Relaxed point defects in Ba2GeSe4 (P21/m)

Each is one defect in a periodic cell, named by the atoms that it adds and removes. Nearby atoms may have rearranged, and its site needn't be the most stable one. Unless it was free, the lattice is the bulk crystal's, which may come from another functional.

One Se vacancy (Ba16Ge8Se31, charge +2), relaxed in r2SCAN+rVV10:
55
Lattice="-3.9872 7.0809 -8.6671 -3.9872 -7.0809 -8.6671 -14.0004 0 -0.0045" pbc="T T T"
Se -8.957 0.072 -15.416
Se -15.732 -0.151 -14.855
Se -12.028 1.826 -14.227
Se -18.997 1.671 -14.092
Ba -11.245 -1.791 -13.817
Ba -18.306 -1.845 -13.635
Ba -7.695 1.871 -12.44
Ba -14.63 1.783 -12.285
Se -13.833 -1.784 -11.8
Se -7.167 -1.51 -11.793
Se -17.123 0.075 -11.083
Se -10.303 3.289 -11.113
Se -17.194 3.441 -11.069
Se -17.206 -3.573 -11.01
Se -10.243 -3.511 -11.006
Ge -8.977 5.181 -10.598
Ge -15.805 -1.767 -10.501
Ge -15.928 5.319 -10.472
Ge -8.363 -2.543 -10.072
Se -6.821 -4.558 -9.371
Se -6.401 1.802 -9.194
Ba -5.348 5.071 -9.192
Se -13.315 -5.389 -9.111
Ba -5.18 -1.518 -9.113
Se -13.21 1.653 -9.129
Ba -12.377 5.216 -9.023
Ba -12.293 -1.805 -8.939
Ba -9.868 -5.525 -8.29
Ba -16.547 -5.296 -8.28
Ba -16.501 1.775 -8.268
Se -8.623 5.309 -8.256
Ba -9.639 1.907 -8.189
Se -15.562 -1.749 -8.139
Se -8.862 -1.42 -8.115
Se -15.595 5.266 -8.132
Ge -6.214 -5.067 -6.98
Ge -6.038 1.865 -6.853
Ge -12.997 1.701 -6.754
Ge -13.067 -5.393 -6.749
Se -4.729 -3.398 -6.386
Se -4.784 -0.024 -6.322
Se -4.616 3.658 -6.296
Se -11.73 -3.552 -6.234
Se -11.605 -0.087 -6.186
Se -11.737 3.585 -6.198
Se -14.948 1.671 -5.433
Se -7.927 1.938 -5.444
Ba -7.352 -1.778 -5.06
Ba -14.205 -1.764 -4.988
Ba -3.81 1.635 -3.779
Ba -10.701 1.748 -3.586
Se -3.064 -1.833 -3.288
Se -10.011 -1.737 -3.149
Se -6.331 -0.056 -2.454
Se -13.331 0.052 -2.32

One Se vacancy (Ba16Ge8Se31, charge -2), relaxed in r2SCAN+rVV10:
55
Lattice="-3.9872 7.0809 -8.6671 -3.9872 -7.0809 -8.6671 -14.0004 0 -0.0045" pbc="T T T"
Se -15.65 -0.022 -15.217
Se -8.783 -0.074 -14.811
Se -18.899 1.589 -14.162
Se -12.065 1.853 -14.093
Ba -11.293 -1.901 -13.761
Ba -18.035 -1.762 -13.581
Se -14.048 -1.719 -12.484
Ba -14.86 1.595 -12.442
Ba -7.549 1.716 -12.299
Se -6.926 -1.677 -11.825
Se -17.332 -3.613 -10.981
Se -10.25 -3.234 -10.982
Se -17.238 -0.002 -10.953
Se -10.203 3.349 -11.045
Se -17.223 3.447 -10.992
Ge -8.95 -1.21 -10.488
Ge -8.851 5.218 -10.479
Ge -15.889 5.298 -10.489
Ge -15.748 -1.844 -10.344
Se -13.511 -5.254 -9.328
Se -13.414 1.625 -9.336
Ba -12.809 -1.837 -9.212
Ba -12.333 5.288 -9.187
Se -6.368 -5.392 -9.093
Se -6.308 1.705 -9.115
Ba -5.266 -1.754 -9.009
Ba -5.291 5.314 -9.028
Ba -9.617 -5.05 -8.309
Ba -9.552 1.612 -8.255
Ba -16.685 -5.223 -8.222
Ba -16.63 1.622 -8.238
Se -8.54 5.156 -8.154
Se -15.527 5.305 -8.151
Se -8.475 -1.715 -8.093
Se -15.92 -1.804 -7.611
Ge -13.1 -5.321 -6.992
Ge -13.074 1.728 -6.974
Ge -6.043 1.739 -6.753
Ge -6.122 -5.319 -6.722
Se -11.699 3.553 -6.505
Se -11.821 -3.46 -6.402
Se -11.739 -0.105 -6.429
Se -4.663 3.59 -6.319
Se -4.736 -3.521 -6.216
Se -4.68 -0.032 -6.132
Se -14.906 1.819 -5.488
Se -7.995 1.753 -5.416
Ba -7.257 -1.761 -4.995
Ba -14.232 -1.744 -4.973
Ba -10.873 1.906 -3.757
Ba -3.693 2.043 -3.583
Se -10.047 -1.727 -3.278
Se -2.951 -1.898 -3.153
Se -13.252 0.063 -2.311
Se -6.151 0.05 -2.319

One Se vacancy (Ba16Ge8Se31, charge +1, atomic moments summing to 0.6 μB), loosely relaxed in r2SCAN+rVV10:
55
Lattice="-3.9872 7.0809 -8.6671 -3.9872 -7.0809 -8.6671 -14.0004 0 -0.0045" pbc="T T T"
Se -8.678 -0.046 -15.165
Se -15.755 -0.135 -14.861
Se -11.95 1.642 -14.141
Se -18.963 1.762 -14.079
Ba -11.166 -1.787 -13.78
Ba -18.346 -1.804 -13.625
Ba -7.739 1.924 -12.509
Ba -14.624 1.745 -12.292
Se -7.251 -1.345 -11.934
Se -13.867 -1.772 -11.795
Se -10.344 -3.492 -11.057
Se -17.153 0.075 -11.068
Se -10.292 3.322 -11.083
Se -17.187 3.453 -11.056
Se -17.234 -3.567 -11.006
Ge -8.956 5.211 -10.571
Ge -15.831 -1.765 -10.485
Ge -15.9 5.313 -10.468
Ge -8.385 -2.533 -10.232
Se -6.943 -4.46 -9.429
Ba -5.295 -1.534 -9.16
Se -6.39 1.844 -9.199
Se -13.311 -5.361 -9.106
Se -13.223 1.669 -9.124
Ba -5.296 5.128 -9.103
Ba -12.37 5.237 -9.019
Ba -12.278 -1.792 -8.945
Ba -9.818 -5.494 -8.269
Ba -16.547 -5.257 -8.252
Ba -16.532 1.733 -8.266
Se -8.862 -1.373 -8.237
Ba -9.629 1.91 -8.183
Se -8.599 5.35 -8.226
Se -15.551 -1.75 -8.129
Se -15.566 5.229 -8.129
Ge -6.144 -5.312 -7.027
Ge -6.052 1.802 -6.859
Ge -13.048 -5.349 -6.748
Ge -13.021 1.717 -6.747
Se -4.788 -3.458 -6.465
Se -4.801 -0.098 -6.341
Se -4.622 3.572 -6.288
Se -11.678 -3.528 -6.228
Se -11.63 -0.066 -6.173
Se -11.758 3.6 -6.193
Se -14.972 1.675 -5.43
Se -7.941 1.885 -5.45
Ba -7.362 -1.873 -5.127
Ba -14.197 -1.762 -4.971
Ba -3.857 1.604 -3.761
Ba -10.7 1.779 -3.582
Se -3.022 -1.789 -3.223
Se -9.992 -1.712 -3.15
Se -6.358 -0.068 -2.448
Se -13.295 0.059 -2.29

One Ba vacancy (Ba15Ge8Se32, charge -2), relaxed in r2SCAN+rVV10:
55
Lattice="-3.9872 7.0809 -8.6671 -3.9872 -7.0809 -8.6671 -14.0004 0 -0.0045" pbc="T T T"
Se -15.709 -0.055 -14.983
Se -8.699 -0.091 -14.999
Se -11.972 1.748 -14.129
Se -18.994 1.758 -14.139
Ba -18.305 -1.697 -13.684
Ba -11.2 -1.733 -13.679
Ba -14.706 1.766 -12.347
Se -13.986 -1.761 -11.882
Se -6.967 -2.024 -11.825
Se -10.22 0.048 -11.094
Se -17.246 0.062 -11.058
Se -17.231 3.476 -11.055
Se -10.225 3.491 -11.092
Se -17.242 -3.595 -11.049
Se -10.299 -3.61 -11.021
Ge -15.899 -1.765 -10.513
Ge -8.91 -1.776 -10.53
Ge -15.897 5.312 -10.509
Ge -8.909 5.315 -10.532
Se -13.401 -5.322 -9.192
Se -13.403 1.759 -9.203
Se -6.301 1.762 -9.169
Se -6.417 -5.318 -9.143
Ba -12.304 -1.748 -9.094
Ba -5.361 -1.749 -9.051
Ba -12.305 5.283 -9.093
Ba -5.369 5.273 -9.057
Ba -9.532 1.769 -8.395
Ba -9.626 -5.318 -8.268
Ba -16.669 1.764 -8.267
Ba -16.665 -5.311 -8.225
Se -8.6 -1.75 -8.162
Se -15.579 -1.743 -8.171
Se -15.577 5.291 -8.166
Se -8.606 5.293 -8.163
Ge -13.078 1.758 -6.855
Ge -13.117 -5.316 -6.828
Ge -6.021 -5.317 -6.792
Ge -6.045 1.76 -6.842
Se -11.723 -3.494 -6.317
Se -4.716 -3.461 -6.321
Se -11.73 -0.065 -6.316
Se -11.748 3.595 -6.313
Se -4.704 -0.062 -6.245
Se -4.713 3.59 -6.243
Se -14.992 1.739 -5.488
Se -7.991 1.748 -5.499
Ba -14.314 -1.843 -5.015
Ba -7.213 -1.805 -5.012
Ba -10.721 1.766 -3.682
Ba -3.754 1.766 -3.601
Se -9.998 -1.747 -3.213
Se -2.98 -1.513 -3.16
Se -13.265 0.05 -2.376
Se -6.311 0.065 -2.354

One Ba vacancy (Ba15Ge8Se32, charge -1, atomic moments summing to 0.7 μB), relaxed in r2SCAN+rVV10:
55
Lattice="-3.9872 7.0809 -8.6671 -3.9872 -7.0809 -8.6671 -14.0004 0 -0.0045" pbc="T T T"
Se -15.696 -0.055 -14.984
Se -8.697 -0.085 -14.974
Se -18.987 1.758 -14.143
Se -11.981 1.75 -14.123
Ba -18.288 -1.691 -13.689
Ba -11.235 -1.737 -13.721
Ba -14.724 1.768 -12.344
Se -13.978 -1.749 -11.874
Se -6.944 -2.046 -11.831
Se -17.24 -3.594 -11.055
Se -10.223 0.034 -11.111
Se -17.255 0.064 -11.056
Se -17.24 3.476 -11.055
Se -10.23 3.501 -11.113
Se -10.322 -3.58 -11.028
Ge -15.901 -1.761 -10.518
Ge -8.854 -1.778 -10.531
Ge -15.9 5.311 -10.513
Ge -8.855 5.31 -10.531
Se -13.385 -5.322 -9.195
Se -13.386 1.759 -9.197
Se -6.33 1.761 -9.175
Se -6.435 -5.321 -9.134
Ba -5.331 -1.756 -9.05
Ba -12.34 -1.748 -9.065
Ba -12.339 5.286 -9.062
Ba -5.334 5.285 -9.052
Ba -9.556 1.769 -8.359
Ba -9.645 -5.314 -8.253
Ba -16.661 1.768 -8.273
Ba -16.656 -5.311 -8.23
Se -15.597 -1.742 -8.171
Se -8.599 -1.742 -8.175
Se -15.595 5.289 -8.166
Se -8.602 5.282 -8.173
Ge -6.065 1.756 -6.856
Ge -13.114 -5.317 -6.831
Ge -6.038 -5.318 -6.787
Ge -13.072 1.758 -6.847
Se -11.714 -3.493 -6.32
Se -4.717 -3.466 -6.301
Se -11.714 -0.064 -6.308
Se -11.732 3.594 -6.305
Se -4.705 -0.061 -6.25
Se -4.72 3.586 -6.247
Se -14.987 1.739 -5.489
Se -7.992 1.744 -5.491
Ba -7.248 -1.798 -5.054
Ba -14.298 -1.848 -5.02
Ba -10.724 1.767 -3.665
Ba -3.743 1.766 -3.616
Se -9.99 -1.757 -3.204
Se -2.957 -1.494 -3.161
Se -6.331 0.033 -2.357
Se -13.264 0.053 -2.382

One Ge vacancy (Ba16Ge7Se32, charge -4), relaxed in r2SCAN+rVV10:
55
Lattice="-3.9872 7.0809 -8.6671 -3.9872 -7.0809 -8.6671 -14.0004 0 -0.0045" pbc="T T T"
Se -8.707 -0.071 -15.121
Se -15.109 -0.269 -14.755
Se -11.926 1.758 -14.309
Ba -11.683 -1.612 -13.873
Se -18.804 1.805 -13.736
Ba -17.906 -1.352 -13.577
Ba -7.705 1.772 -12.481
Ba -14.865 1.773 -12.415
Se -6.955 -1.795 -12.071
Se -13.975 -1.85 -11.582
Se -10.311 -3.586 -11.296
Se -10.329 0.053 -11.278
Se -10.315 3.487 -11.291
Se -17.237 -3.605 -10.804
Ge -8.95 -1.764 -10.8
Ge -8.956 5.312 -10.794
Se -17.202 0.05 -10.723
Se -17.207 3.513 -10.728
Ge -15.861 -1.813 -10.221
Ge -15.857 5.357 -10.186
Se -13.191 -5.31 -9.318
Se -6.607 -5.323 -9.307
Se -6.575 1.761 -9.314
Ba -5.484 -1.815 -9.162
Ba -5.488 5.365 -9.16
Se -13.417 1.817 -9.128
Ba -12.205 -2.06 -8.912
Ba -12.22 5.569 -8.894
Ba -9.875 1.785 -8.466
Se -8.7 -1.719 -8.439
Se -8.711 5.252 -8.427
Ba -9.923 -5.317 -8.257
Ba -16.566 1.77 -8.059
Ba -16.097 -5.285 -7.982
Se -15.439 -1.739 -7.901
Se -15.447 5.291 -7.859
Ge -6.039 -5.314 -7.009
Ge -6.254 1.765 -6.971
Ge -13.093 1.748 -6.76
Se -4.732 -3.465 -6.456
Se -4.942 -0.074 -6.399
Se -4.946 3.611 -6.4
Se -11.719 -0.082 -6.313
Se -11.811 3.624 -6.235
Se -11.097 -3.268 -6.086
Se -8.213 1.75 -5.686
Se -14.956 1.556 -5.301
Ba -7.714 -1.93 -5.208
Ba -13.892 -2.076 -4.913
Ba -3.806 1.762 -3.761
Ba -10.699 1.77 -3.499
Se -2.976 -1.689 -3.395
Se -9.997 -1.671 -2.902
Se -6.343 0.043 -2.608
Se -13.227 0.082 -2.085

One Ge vacancy (Ba16Ge7Se32, charge -3, atomic moments summing to 0.7 μB), relaxed in r2SCAN+rVV10:
55
Lattice="-3.9872 7.0809 -8.6671 -3.9872 -7.0809 -8.6671 -14.0004 0 -0.0045" pbc="T T T"
Se -8.714 -0.046 -15.061
Se -15.55 0.057 -14.896
Se -11.967 1.763 -14.229
Ba -11.364 -1.687 -13.752
Se -19.007 1.81 -13.785
Ba -18.115 -1.329 -13.63
Ba -14.804 1.79 -12.36
Ba -7.779 1.791 -12.411
Se -6.984 -1.782 -11.958
Se -13.993 -1.706 -11.783
Se -10.255 -3.584 -11.196
Se -10.316 0.043 -11.097
Se -10.321 3.519 -11.109
Se -17.243 -3.584 -10.966
Se -17.223 0.081 -10.833
Se -17.248 3.49 -10.835
Ge -8.921 -1.764 -10.616
Ge -8.927 5.325 -10.611
Ge -15.878 -1.785 -10.391
Ge -15.864 5.313 -10.341
Se -13.224 -5.308 -9.491
Se -6.536 -5.329 -9.268
Se -6.514 1.745 -9.257
Ba -5.385 -1.818 -9.128
Se -13.368 1.704 -9.111
Ba -5.395 5.385 -9.121
Ba -12.317 -2.029 -9.007
Ba -12.304 5.601 -8.984
Ba -9.842 -5.294 -8.302
Se -8.628 -1.783 -8.263
Ba -9.779 1.788 -8.341
Se -8.646 5.302 -8.253
Ba -16.115 -5.274 -8.075
Ba -16.55 1.767 -8.143
Se -15.518 -1.777 -8.05
Se -15.486 5.266 -7.999
Ge -6.081 -5.31 -6.952
Ge -6.157 1.764 -6.933
Ge -13.056 1.705 -6.763
Se -4.753 -3.474 -6.404
Se -4.807 -0.057 -6.364
Se -4.819 3.603 -6.381
Se -11.667 -0.142 -6.278
Se -11.802 3.642 -6.265
Se -11.592 -3.58 -6.24
Se -8.068 1.757 -5.574
Se -14.943 1.529 -5.362
Ba -7.385 -1.821 -5.082
Ba -14.116 -2.081 -4.962
Ba -3.743 1.782 -3.722
Ba -10.719 1.777 -3.607
Se -3.002 -1.7 -3.281
Se -9.999 -1.846 -3.078
Se -6.271 0.068 -2.507
Se -13.197 0.069 -2.206

One interstitial Se atom (Ba16Ge8Se33, charge -2), loosely relaxed in r2SCAN+rVV10:
57
Lattice="-3.9872 7.0809 -8.6671 -3.9872 -7.0809 -8.6671 -14.0004 0 -0.0045" pbc="T T T"
Se -15.549 -0.183 -15.051
Se -8.739 -0.068 -15.078
Se -12.047 1.675 -14.183
Ba -11.335 -1.754 -13.78
Ba -18.001 -1.86 -13.628
Se -18.553 1.316 -12.832
Ba -7.768 1.493 -12.377
Ba -14.945 1.694 -12.444
Se -6.995 -1.857 -11.934
Se -14.012 -1.805 -11.862
Se -10.312 -3.629 -11.168
Se -10.081 3.477 -11.193
Se -10.363 -0.017 -11.087
Se -17.202 -3.695 -10.953
Se -17.236 3.51 -10.885
Se -17.213 -0.06 -10.778
Ge -8.952 -1.828 -10.598
Ge -8.802 5.36 -10.632
Ge -15.826 -1.89 -10.361
Ge -15.799 5.271 -10.35
Se -13.119 -5.388 -9.53
Se -6.358 1.654 -9.272
Se -6.529 -5.376 -9.246
Se -13.348 1.717 -9.204
Ba -12.33 -1.952 -9.066
Ba -5.402 -1.878 -9.094
Ba -12.226 5.278 -9.114
Ba -5.36 5.371 -9.133
Ba -9.589 1.742 -8.402
Ba -9.791 -5.33 -8.312
Se -8.565 5.218 -8.265
Ba -16.327 -5.358 -8.189
Se -8.66 -1.852 -8.242
Ba -16.54 1.782 -8.185
Se -15.49 -1.932 -8.042
Se -15.404 5.312 -8.009
Ge -13.302 -5.584 -6.936
Ge -6.168 -5.334 -6.917
Ge -12.954 1.702 -6.875
Ge -6.057 1.707 -6.939
Se -4.896 -3.489 -6.372
Se -11.536 -0.104 -6.402
Se -11.6 3.529 -6.36
Se -4.776 3.59 -6.399
Se -11.892 -3.66 -6.339
Se -4.681 -0.086 -6.343
Se -7.976 1.68 -5.583
Se -15.716 -4.081 -5.407
Se -14.837 1.737 -5.427
Ba -7.318 -1.796 -5.058
Ba -13.952 -1.563 -4.871
Ba -10.633 1.745 -3.658
Ba -3.784 1.819 -3.718
Se -10 -1.941 -3.192
Se -2.892 -1.351 -3.24
Se -6.296 0.015 -2.444
Se -13.082 0.081 -2.217

One interstitial Se atom (Ba16Ge8Se33, charge -1, atomic moments summing to 0.6 μB), loosely relaxed in r2SCAN+rVV10:
57
Lattice="-3.9872 7.0809 -8.6671 -3.9872 -7.0809 -8.6671 -14.0004 0 -0.0045" pbc="T T T"
Se -15.748 -0.114 -15.081
Se -8.704 -0.099 -15.009
Se -12.05 1.599 -14.152
Ba -18.116 -1.895 -13.654
Ba -11.279 -1.796 -13.716
Se -18.499 1.198 -12.724
Ba -14.968 1.651 -12.434
Ba -7.705 1.705 -12.384
Se -6.955 -1.91 -11.897
Se -14.016 -1.748 -11.884
Se -10.26 -3.647 -11.105
Se -10.236 -0.001 -11.095
Se -10.235 3.454 -11.125
Se -17.209 -3.674 -11.047
Se -17.228 3.522 -10.979
Se -17.201 -0.06 -10.652
Ge -8.888 -1.837 -10.565
Ge -8.875 5.281 -10.58
Ge -15.816 -1.921 -10.379
Ge -15.85 5.318 -10.423
Se -13.234 -5.313 -9.47
Se -6.43 -5.401 -9.205
Se -6.322 1.727 -9.224
Se -13.389 1.759 -9.224
Ba -12.29 -1.865 -9.108
Ba -5.382 -1.884 -9.057
Ba -12.302 5.29 -9.125
Ba -5.371 5.295 -9.107
Ba -9.559 1.763 -8.37
Ba -16.609 -5.382 -8.32
Ba -9.702 -5.374 -8.299
Se -8.611 -1.83 -8.206
Ba -16.572 1.889 -8.187
Se -8.589 5.254 -8.221
Se -15.482 -2.073 -8.057
Se -15.503 5.381 -8.071
Ge -13.207 -5.327 -7.024
Ge -6.035 1.712 -6.886
Ge -12.975 1.761 -6.904
Ge -6.15 -5.393 -6.849
Se -11.726 -3.554 -6.362
Se -11.573 -0.051 -6.429
Se -11.615 3.579 -6.358
Se -4.877 -3.528 -6.316
Se -4.66 -0.099 -6.336
Se -4.748 3.58 -6.304
Se -15.39 -4.301 -5.679
Se -7.96 1.684 -5.535
Se -14.86 1.752 -5.454
Ba -7.304 -1.779 -5.042
Ba -14 -1.551 -4.955
Ba -10.678 1.737 -3.702
Ba -3.731 1.722 -3.682
Se -2.968 -1.725 -3.255
Se -10.02 -1.799 -3.225
Se -6.262 0.015 -2.426
Se -13.198 0.077 -2.32

One interstitial Ba atom (Ba17Ge8Se32, charge +2), loosely relaxed in r2SCAN+rVV10:
57
Lattice="-3.9872 7.0809 -8.6671 -3.9872 -7.0809 -8.6671 -14.0004 0 -0.0045" pbc="T T T"
Se -15.889 -0.075 -15.199
Se -8.65 -0.098 -14.979
Se -12.09 1.421 -14.522
Se -18.923 1.833 -14.191
Ba -11.297 -1.854 -13.793
Ba -18.314 -1.878 -13.679
Ba -15.874 1.755 -12.622
Ba -7.591 1.673 -12.361
Se -7.058 -1.914 -11.896
Se -14.123 -1.113 -11.865
Ba -12.551 1.833 -11.608
Se -10.073 3.481 -11.158
Se -17.058 -3.598 -11.119
Se -10.433 -3.589 -11.141
Se -10.142 0.026 -11.069
Se -17.69 -0.037 -10.855
Se -17.603 3.543 -10.778
Ge -8.946 5.445 -10.582
Ge -8.944 -1.911 -10.53
Ge -15.997 -1.631 -10.475
Ge -15.989 5.207 -10.43
Se -13.466 -5.188 -9.384
Se -6.331 -5.342 -9.284
Se -6.554 1.806 -9.241
Ba -5.448 -2.016 -9.058
Ba -12.423 -1.701 -9.097
Ba -12.361 5.198 -9.075
Ba -5.506 5.449 -9.069
Se -13.465 1.826 -8.808
Ba -9.766 -5.319 -8.461
Ba -16.654 -5.308 -8.323
Se -8.711 -1.869 -8.196
Ba -16.676 1.715 -8.173
Ba -9.663 1.784 -8.243
Se -8.771 5.367 -8.244
Se -15.633 -1.717 -8.145
Se -15.543 5.38 -8.135
Ge -13.163 -5.275 -7.088
Ge -6.037 -5.396 -6.934
Ge -6.109 1.75 -6.944
Se -11.804 -3.46 -6.497
Ge -13 1.782 -6.512
Se -4.799 -0.106 -6.404
Se -4.773 3.585 -6.394
Se -4.816 -3.542 -6.228
Se -11.679 -0.119 -6.217
Se -11.62 3.629 -6.125
Se -7.991 1.743 -5.516
Se -14.989 1.762 -5.286
Ba -7.348 -1.683 -5.135
Ba -14.323 -1.72 -5.021
Ba -3.895 1.76 -3.75
Ba -10.646 1.628 -3.668
Se -3.067 -1.571 -3.266
Se -10.122 -2.295 -3.193
Se -6.483 0.034 -2.484
Se -13.177 0.022 -2.43

One interstitial Ge atom (Ba16Ge9Se32, charge +4), loosely relaxed in r2SCAN+rVV10:
57
Lattice="-3.9872 7.0809 -8.6671 -3.9872 -7.0809 -8.6671 -14.0004 0 -0.0045" pbc="T T T"
Se -8.783 -0.087 -15.05
Se -16.288 -0.004 -14.767
Se -11.844 1.991 -14.309
Ba -11.354 -1.779 -13.786
Ba -18.317 -2.197 -13.597
Ba -14.691 1.67 -12.361
Ba -7.838 1.766 -12.306
Se -7.043 -1.598 -12.005
Se -14.137 -1.989 -11.821
Se -10.226 -3.601 -11.231
Se -10.424 0.091 -11.195
Se -17.328 3.365 -11.166
Se -10.35 3.528 -11.115
Se -17.374 -0.164 -11.019
Ge -9.004 -1.701 -10.695
Ge -15.898 5.106 -10.56
Ge -8.988 5.365 -10.636
Ge -15.804 -1.664 -10.279
Se -16.959 -3.666 -9.613
Se -6.357 -5.19 -9.371
Se -13.227 -5.225 -9.217
Se -6.421 1.845 -9.239
Ba -5.53 5.245 -9.177
Ba -12.117 -1.89 -9.103
Ba -5.679 -1.67 -9.114
Se -13.703 1.163 -9.12
Ba -12.201 5.517 -9.087
Ba -9.587 -5.253 -8.405
Ba -9.643 1.782 -8.378
Se -8.774 -1.693 -8.314
Ba -16.886 1.852 -8.307
Se -15.306 4.735 -8.263
Se -8.711 5.47 -8.262
Ba -16.158 -6.45 -8.053
Se -15.155 -0.928 -7.991
Ge -16.588 -2.951 -7.281
Ge -6.029 -5.338 -7.081
Ge -13.048 -5.054 -6.892
Ge -6.126 1.834 -6.882
Ge -13.061 1.675 -6.826
Se -11.762 3.573 -6.459
Se -4.825 -0.048 -6.389
Se -11.593 -0.047 -6.311
Se -4.768 3.656 -6.324
Se -11.542 -3.456 -6.231
Se -4.758 -3.422 -6.243
Se -15.244 -4.459 -5.807
Se -8.056 1.859 -5.559
Se -14.952 1.697 -5.427
Ba -7.411 -1.642 -5.092
Ba -14.02 -1.535 -4.845
Ba -3.781 1.7 -3.773
Ba -10.641 1.676 -3.658
Se -3.074 -1.778 -3.337
Se -9.99 -1.865 -3.194
Se -6.325 0.133 -2.527
Se -13.181 0.009 -2.221

One interstitial Ge atom (Ba16Ge9Se32, charge +2), loosely relaxed in r2SCAN+rVV10:
57
Lattice="-3.9872 7.0809 -8.6671 -3.9872 -7.0809 -8.6671 -14.0004 0 -0.0045" pbc="T T T"
Se -8.604 -0.151 -14.913
Se -16.098 0.004 -14.889
Se -19.146 2.417 -14.181
Se -11.905 1.685 -14.141
Ba -18.334 -2.049 -13.664
Ba -11.212 -1.865 -13.652
Ba -14.708 1.695 -12.331
Ba -7.77 1.654 -12.231
Se -14.018 -1.751 -11.923
Se -7.032 -1.793 -11.882
Se -17.347 0.045 -11.139
Se -10.285 3.477 -11.099
Se -17.268 -3.653 -10.979
Se -10.251 -3.657 -11.026
Se -10.279 0.015 -11.005
Se -17.178 3.444 -10.985
Ge -15.965 -1.761 -10.626
Ge -8.925 -1.817 -10.476
Ge -8.927 5.274 -10.505
Ge -15.878 5.294 -10.418
Se -6.31 -5.445 -9.194
Se -13.448 -5.188 -9.208
Se -6.315 1.717 -9.183
Se -13.366 1.824 -9.208
Ba -12.322 -1.773 -9.106
Ba -5.382 -1.713 -9.122
Ba -5.329 5.199 -9.062
Ba -12.353 5.328 -9.054
Ba -16.659 -5.455 -8.308
Ba -9.625 -5.389 -8.267
Ba -16.594 1.717 -8.27
Ba -9.576 1.852 -8.303
Se -8.55 -1.846 -8.152
Se -15.579 -1.629 -8.234
Se -8.595 5.294 -8.155
Se -15.58 5.341 -8.087
Ge -6.086 -5.575 -6.884
Ge -13.141 -5.114 -6.891
Ge -12.984 1.789 -6.884
Ge -6.034 1.728 -6.838
Se -11.524 0.015 -6.428
Se -11.558 -3.495 -6.347
Se -4.916 -3.494 -6.323
Se -4.675 -0.117 -6.262
Se -4.671 3.537 -6.291
Se -11.675 3.644 -6.285
Ge -16.697 -2.489 -5.987
Se -14.882 1.636 -5.479
Se -7.945 1.738 -5.483
Ba -7.361 -1.667 -4.995
Ba -13.739 -1.612 -4.867
Ba -3.709 1.728 -3.66
Ba -10.719 1.791 -3.676
Se -2.974 -1.862 -3.195
Se -10.041 -1.727 -3.192
Se -6.25 0.047 -2.374
Se -13.242 0.052 -2.291

One interstitial Ge atom (Ba16Ge9Se32, charge +3, atomic moments summing to 0.7 μB), loosely relaxed in r2SCAN+rVV10:
57
Lattice="-3.9872 7.0809 -8.6671 -3.9872 -7.0809 -8.6671 -14.0004 0 -0.0045" pbc="T T T"
Se -8.816 -0.165 -15.05
Se -16.245 0.035 -14.807
Se -12.032 1.684 -14.301
Ba -11.389 -1.845 -13.813
Ba -18.201 -2.128 -13.511
Ba -7.824 1.738 -12.357
Ba -14.709 1.699 -12.338
Se -7.028 -1.724 -12.036
Se -14.14 -1.96 -11.807
Se -10.252 -3.651 -11.242
Se -10.363 0.035 -11.247
Se -10.374 3.47 -11.197
Se -17.308 3.434 -11.124
Se -17.344 -0.095 -10.956
Ge -8.986 -1.774 -10.718
Ge -9.005 5.295 -10.699
Ge -15.906 5.194 -10.505
Ge -15.761 -1.601 -10.208
Se -16.985 -3.537 -9.514
Se -6.461 -5.308 -9.353
Se -6.429 1.767 -9.286
Se -13.26 -5.224 -9.205
Se -13.33 1.683 -9.183
Ba -5.533 5.221 -9.198
Ba -12.1 -1.831 -9.121
Ba -5.705 -1.686 -9.122
Ba -12.236 5.355 -9.066
Ba -9.686 -5.348 -8.415
Ba -9.678 1.784 -8.425
Se -8.787 -1.752 -8.33
Ba -16.732 1.882 -8.294
Se -8.736 5.356 -8.324
Se -15.394 4.892 -8.181
Ba -16.266 -6.289 -8.031
Se -15.001 -0.883 -8.037
Ge -16.7 -2.735 -7.129
Ge -6.166 -5.461 -7.047
Ge -13.092 -5.018 -6.875
Ge -6.09 1.736 -6.942
Ge -12.97 1.8 -6.831
Se -4.728 -0.121 -6.423
Se -4.793 3.587 -6.376
Se -11.575 0.004 -6.319
Se -11.627 3.638 -6.276
Se -4.997 -3.548 -6.24
Se -11.553 -3.427 -6.247
Se -15.234 -4.401 -5.76
Se -8.027 1.718 -5.623
Se -14.891 1.782 -5.441
Ba -7.457 -1.7 -5.12
Ba -13.984 -1.488 -4.866
Ba -3.779 1.689 -3.79
Ba -10.59 1.68 -3.639
Se -3.073 -1.842 -3.383
Se -10.012 -1.801 -3.167
Se -6.345 0.064 -2.556
Se -13.195 0.082 -2.226
